Relaxed structures: Y3ScO6

In Y3ScO6, a fraction x of the Y atoms was replaced by La. Every composition used one cell of 20 atoms with 6 of these sites, and the atoms and the lattice relaxed.

Y3ScO6 (R-3), relaxed in SG4 (VASP):
{"group": "R-3", "cell": {"a": 9.389, "c": 10.904}, "sites": [["O", "18f", 0.0274, 0.21, 0.4035], ["O", "18f", 0.0279, 0.1859, 0.8792], ["Sc", "3a", 0, 0, 0], ["Sc", "3b", 0, 0, 0.5], ["Y", "18f", 0.0412, 0.267, 0.2059]]}

LaY5Sc2O12 (P1), relaxed in SG4 (VASP):
20
Lattice="4.7632 2.7547 3.6872 -4.7213 2.7367 3.6465 0.0053 -5.4578 3.6418" pbc="T T T"
O -1.119 -1.364 4.386
O 1.88 -0.21 4.452
O -0.699 1.754 4.525
O 1.104 -4.196 4.9
O 3.103 2.902 4.936
Y -3.271 -0.841 5.048
O -4.094 1.225 4.983
Y 2.456 -2.378 5.077
Y 0.889 3.277 5.071
Sc 0.032 0.032 5.52
La -0.867 -3.278 5.889
O -3.179 -2.959 5.875
Y 3.288 0.902 5.935
Y -2.376 2.409 5.945
O 4.139 -1.172 6.038
O -0.983 4.177 6.014
O 0.809 -1.684 6.551
O -1.83 0.237 6.562
O 1.162 1.521 6.581
Sc 0.048 5.456 7.313

La2YScO6 (P1), relaxed in r2SCAN (our DFT code):
20
Lattice="4.9053 2.82 3.758 -4.8993 2.8328 3.7408 0.0141 -5.6846 3.7729" pbc="T T T"
O -1.175 -1.434 4.603
O 1.834 -0.283 4.64
O -0.622 1.742 4.601
O 3.167 3.039 4.93
O -4.211 1.22 4.964
O 1.027 -4.41 5.085
Y -3.387 -0.919 5.178
Y 0.904 3.377 5.2
La 2.507 -2.527 5.27
Sc 0 -0.001 5.702
La -0.935 -3.409 6.089
O -3.266 -3.081 6.088
La 3.418 0.924 6.079
La -2.463 2.449 6.089
O 4.397 -1.284 6.19
O -0.941 4.299 6.154
O -1.936 0.176 6.69
O 0.696 -1.726 6.819
O 1.131 1.559 6.762
Sc 0.066 -0.046 11.221

La2YScO6 (P1), relaxed in SG4 (VASP):
20
Lattice="4.8685 2.7989 3.7349 -4.8627 2.8111 3.7182 0.0135 -5.6439 3.7518" pbc="T T T"
O -1.171 -1.437 4.578
O 1.832 -0.283 4.613
O -0.627 1.736 4.574
O -4.181 1.208 4.942
O 3.144 3.018 4.91
O 1.023 -4.374 5.064
Y -3.36 -0.913 5.148
La 2.487 -2.507 5.237
Y 0.897 3.349 5.168
Sc 0.001 -0.003 5.667
O -3.24 -3.06 6.045
La 3.393 0.917 6.044
La -0.928 -3.387 6.055
O 4.357 -1.272 6.147
La -2.446 2.43 6.053
O -0.942 4.266 6.111
O -1.929 0.176 6.651
O 1.132 1.551 6.717
O 0.695 -1.727 6.773
Sc 0.065 -0.046 11.157

La5YSc2O12 (P1), relaxed in PBEsol (our DFT code):
20
Lattice="4.9316 2.842 3.7739 -4.8966 2.839 3.7311 0.0149 -5.6915 3.7603" pbc="T T T"
O -1.18 -1.445 4.572
O 1.855 -0.261 4.61
O -0.666 1.734 4.6
O -4.2 1.212 4.922
O 3.303 3.078 5.048
O 1.047 -4.387 5.076
La 2.526 -2.515 5.221
Y -3.367 -0.923 5.167
La 0.941 3.4 5.249
Sc 0.007 -0.009 5.664
La -0.906 -3.386 6.076
O -3.236 -2.994 6.134
La 3.457 0.906 6.074
La -2.49 2.46 6.056
O 4.406 -1.271 6.185
O -1.007 4.369 6.227
O 0.716 -1.743 6.717
O -1.926 0.192 6.655
O 1.163 1.452 6.794
Sc -4.85 -2.821 7.465

La5YSc2O12 (P1), relaxed in r2SCAN (our DFT code):
20
Lattice="4.9691 2.8626 3.799 -4.9345 2.8618 3.7551 0.0166 -5.7346 3.7846" pbc="T T T"
O -1.186 -1.447 4.596
O 1.862 -0.261 4.638
O -0.668 1.74 4.628
O -4.23 1.221 4.947
O 1.055 -4.423 5.105
O 3.329 3.099 5.075
Y -3.393 -0.93 5.2
La 2.547 -2.535 5.255
La 0.947 3.425 5.286
Sc 0.006 -0.009 5.702
La -0.912 -3.41 6.115
La 3.483 0.912 6.112
La -2.508 2.479 6.095
O -3.259 -3.011 6.177
O 4.445 -1.28 6.232
O -1.012 4.408 6.27
O -1.938 0.187 6.7
O 0.72 -1.75 6.765
O 1.164 1.457 6.846
Sc -4.883 -2.842 7.513

La5YSc2O12 (P1), relaxed in SG4 (VASP):
20
Lattice="4.9308 2.8411 3.7751 -4.8958 2.8382 3.7322 0.015 -5.6905 3.7619" pbc="T T T"
O -1.18 -1.448 4.571
O 1.861 -0.262 4.611
O -0.669 1.737 4.6
O -4.2 1.21 4.926
O 1.048 -4.384 5.081
O 3.299 3.077 5.053
La 2.525 -2.514 5.223
Y -3.365 -0.922 5.168
La 0.939 3.398 5.252
Sc 0.008 -0.01 5.667
La -0.907 -3.385 6.08
O -3.233 -2.994 6.132
La 3.456 0.905 6.075
La -2.489 2.459 6.058
O 4.404 -1.269 6.184
O -1.009 4.367 6.225
O 0.719 -1.748 6.721
O -1.929 0.19 6.659
O 1.166 1.456 6.796
Sc -4.849 -2.82 7.468

La3ScO6 (R-3), relaxed in SG4 (VASP):
{"group": "R-3", "cell": {"a": 9.925, "c": 11.353}, "sites": [["La", "18f", 0.0407, 0.2669, 0.2046], ["O", "18f", 0.0272, 0.182, 0.8857], ["O", "18f", 0.0312, 0.2039, 0.4059], ["Sc", "3a", 0, 0, 0], ["Sc", "3b", 0, 0, 0.5]]}
